Relaxed structures from a DFT study of interstitial H in amorphous In-Ga-Zn oxide (In:Ga:Zn = 2:3:1)

They can include metastable forms and reference structures, such as a clean host or a free molecule. Learned potentials proposed many of the starting structures, and made any amorphous part.

A periodic cell (Ga36HIn24O102Zn12, charge -1), relaxed in HSE06:
175
Lattice="13.1329 0 0 0 13.1329 0 0 0 13.1329" pbc="T T T"
Ga 5.161 9.098 0.245
O 3.974 2.103 0.338
O 9.586 3.697 0.373
Ga 9.959 1.872 0.494
O 12.589 8.918 0.47
Ga 3.961 12.036 0.479
O 0.443 0.057 0.638
In 7.46 3.734 0.635
O 6.928 8.68 0.637
O 10.4 11.673 0.6
Ga 12.818 1.676 0.857
O 11.922 5.115 0.883
In 8.331 10.251 0.92
Ga 7.129 13.091 0.855
O 3.613 5.162 1.095
Zn 2.597 6.817 1.165
O 2.054 10.659 1.236
O 8.227 1.439 1.26
O 4.917 10.737 1.332
O 0.874 2.951 1.436
In 12.172 7.197 1.362
O 10.036 6.881 1.52
O 11.2 1.084 1.716
H 6.504 7.382 1.68
O 3.796 8.338 1.66
Ga 10.118 4.996 1.754
O 3.333 13.022 1.925
Ga 4.343 1.46 2.004
O 5.924 3.214 2.009
O 7.481 11.74 2.089
Ga 11.095 12.323 2.138
O 0.896 6.378 2.192
O 6.104 6.776 2.345
Zn 13.13 4.483 2.43
In 1.306 12.369 2.374
O 5.911 0.564 2.456
O 8.398 4.59 2.474
Ga 2.891 9.718 2.546
O 9.348 9.85 2.708
O 12.538 11.312 2.748
In 4.468 4.521 2.841
Zn 9.822 8.069 3.084
In 7.172 2.096 3.236
O 3.524 2.625 3.195
In 5.642 11.583 3.176
O 11.202 4.843 3.334
Zn 4.797 7.867 3.348
O 11.858 8.14 3.398
O 1.439 8.917 3.489
O 9.887 12.457 3.57
O 0.86 0.837 3.703
In 7.436 5.938 3.733
Ga 1.819 2.349 3.845
Ga 1.597 7.085 3.772
Ga 12.845 9.755 3.824
O 4.132 10.101 3.842
O 3.343 6.43 3.878
O 1.069 3.969 4.02
Ga 8.807 10.908 4.087
O 8.872 2.156 4.282
O 1.881 11.665 4.339
O 5.686 4.957 4.399
Zn 11.834 6.532 4.523
O 8.74 7.331 4.457
O 6.98 10.586 4.545
Ga 10.08 0.841 4.575
O 11.414 2.144 4.895
In 10.163 3.843 4.916
O 4.708 12.531 4.856
O 6.063 2.343 5.064
O 0.571 6.464 5.127
O 5.65 7.792 5.093
Ga 3.422 11.251 5.322
Ga 1.348 0.002 5.445
O 8.248 4.707 5.461
O 12.671 10.225 5.543
O 2.448 1.691 5.637
In 4.511 1.208 5.716
Ga 1.049 4.784 5.66
In 4.451 6.067 5.732
Ga 6.009 9.48 5.707
O 9.67 10.588 5.701
O 11.001 5.605 5.957
Ga 6.743 3.756 6.059
Zn 9.201 6.396 6.088
O 10.328 0.186 6.285
O 4.355 10.054 6.447
In 11.483 11.597 6.368
O 13.027 0.314 6.544
O 2.703 4.573 6.488
Ga 11.511 1.69 6.7
Zn 8.849 9.304 6.727
O 0.129 3.666 6.848
O 2.507 12.229 6.774
O 5.671 4.934 6.988
O 3.42 7.147 7.141
O 10.4 3.341 7.183
Zn 1.853 2.724 7.268
O 6.998 9.466 7.265
O 9.361 7.684 7.436
O 7.439 2.61 7.491
Ga 3.609 8.878 7.607
O 4.723 1.282 7.775
In 11.886 4.94 7.793
O 0.453 6.299 7.968
O 1.848 9.254 7.984
Zn 1.43 11.124 7.99
Ga 8.928 3.411 8.274
In 2.514 5.655 8.334
O 12.609 11.522 8.294
O 11.607 1.363 8.475
O 8.289 5.113 8.542
Ga 13.04 0.224 8.628
O 1.431 1.427 8.744
Ga 6.199 1.894 8.715
Ga 0.749 7.977 8.683
In 6.232 5.49 8.88
Ga 8.992 6.788 8.98
Ga 6.553 8.988 8.979
In 3.403 0.324 9.097
O 4.701 8.878 9.117
O 10.78 5.947 9.198
O 2.433 3.755 9.288
O 7.15 7.296 9.383
O 5.843 3.532 9.541
O 4.284 5.806 9.626
O 12.489 8.711 9.586
O 2.011 12.024 9.709
O 4.711 11.93 9.801
O 6.992 0.704 9.93
O 9.27 2.697 9.939
O 1.868 7.01 9.974
Ga 1.086 2.742 10.147
O 12.501 3.507 10.136
O 7.461 10.121 10.137
Zn 12.157 10.744 10.053
Ga 4.119 3.742 10.161
Ga 11.42 7.351 10.193
O 9.721 8.054 10.213
O 12.57 0.236 10.494
O 4.172 1.778 10.508
In 11.176 1.814 10.472
O 10.278 11.095 10.524
In 3.753 7.801 10.66
Ga 9.138 9.69 10.803
Ga 3.439 10.99 10.781
Ga 8.063 1.759 10.983
O 2.49 9.462 11.005
In 6.339 11.727 11.058
Ga 1.037 6.442 11.537
O 12.311 6.488 11.536
O 1.482 1.92 11.716
O 13.02 10.92 11.812
In 0.975 12.868 11.758
O 9.579 1.056 11.895
O 3.972 4.274 11.88
O 4.972 10.217 11.865
O 1.135 4.693 12.017
Zn 9.733 12.252 11.971
Ga 5.092 1.641 12.087
In 12.18 4.383 12.103
O 6.811 2.397 12.171
O 2.886 12.133 12.17
O 4.696 7.385 12.407
O 7.834 11.96 12.52
O 11.736 2.374 12.613
O 9.515 9.377 12.586
In 8.332 7.053 12.713
O 1.777 7.533 12.747
In 1.233 9.582 12.706
Ga 4.876 5.575 12.826
O 5.509 13.079 12.844
O 6.651 5.378 12.901
Zn 11.385 10.2 12.944
In 2.382 3.369 13.058
